Relaxed point defects in Dy6Ni16Ge7 (Fm-3m)

Each is one defect in a periodic cell, named by the atoms that it adds and removes. Nearby atoms may have rearranged, and its site needn't be the most stable one. Unless it was free, the lattice is the bulk crystal's, which may come from another functional.

One interstitial H atom (Dy6Ge7HNi16), relaxed in r2SCAN with the lattice free:
30
Lattice="5.9169 0 -5.9169 -5.9169 -5.9169 0 0 5.9169 -5.9169" pbc="T T T"
Ge 2.934 2.932 -11.814
H 5.892 5.89 -11.814
Ni 2.016 2.014 -9.774
Ni 3.852 3.85 -9.774
Dy -0.025 -0.027 -9.294
Ge 2.934 -0.027 -8.856
Ge -0.025 2.932 -8.856
Ge 5.892 2.932 -8.856
Ge 2.934 5.89 -8.856
Ni 3.852 2.014 -7.938
Ni 2.016 3.85 -7.938
Ni -1.463 -1.465 -7.336
Ni 1.414 -1.465 -7.336
Ni -1.463 1.412 -7.336
Ni 1.414 1.412 -7.336
Dy -0.025 -3.424 -5.897
Dy -3.422 -0.027 -5.897
Ge -0.025 -0.027 -5.897
Dy 3.372 -0.027 -5.897
Ge 2.934 2.932 -5.897
Dy -0.025 3.37 -5.897
Ni -1.463 -1.465 -4.459
Ni 1.414 -1.465 -4.459
Ni -1.463 1.412 -4.459
Ni 1.414 1.412 -4.459
Ni -2.065 -3.903 -3.857
Ni -3.901 -2.067 -3.857
Dy -0.025 -0.027 -2.5
Ni -3.901 -3.903 -2.021
Ni -2.065 -2.067 -2.021
